Relaxed crystal structures

K2VF6 (I4/mmm), relaxed in r2SCAN:
{"group": "I4/mmm", "cell": {"a": 5.927, "c": 7.804}, "sites": [["K", "4d", 0, 0.5, 0.25], ["V", "2a", 0, 0, 0], ["F", "4e", 0, 0, 0.2308], ["F", "8h", 0.2225, 0.2225, 0]]}

NbVF6 (Fm-3m), relaxed in r2SCAN:
{"group": "Fm-3m", "cell": {"a": 8.038}, "sites": [["Nb", "4a", 0, 0, 0], ["V", "4b", 0.5, 0.5, 0.5], ["F", "24e", 0.2481, 0, 0]]}

IrVF6 (Fm-3m), relaxed in r2SCAN:
{"group": "Fm-3m", "cell": {"a": 7.856}, "sites": [["Ir", "4a", 0, 0, 0], ["V", "4b", 0.5, 0.5, 0.5], ["F", "24e", 0.2536, 0, 0]]}

Pb2VF6 (Fm-3m), relaxed in r2SCAN:
{"group": "Fm-3m", "cell": {"a": 7.952}, "sites": [["Pb", "8c", 0.25, 0.25, 0.25], ["V", "4a", 0, 0, 0], ["F", "24e", 0.2495, 0, 0]]}

VSiF6 (Fm-3m), relaxed in r2SCAN:
{"group": "Fm-3m", "cell": {"a": 7.519}, "sites": [["Si", "4a", 0, 0, 0], ["V", "4b", 0.5, 0.5, 0.5], ["F", "24e", 0.2243, 0, 0]]}

ZrVF6 (Fm-3m), relaxed in HSE06:
{"group": "Fm-3m", "cell": {"a": 8.164}, "sites": [["Zr", "4a", 0, 0, 0], ["V", "4b", 0.5, 0.5, 0.5], ["F", "24e", 0.2459, 0, 0]]}
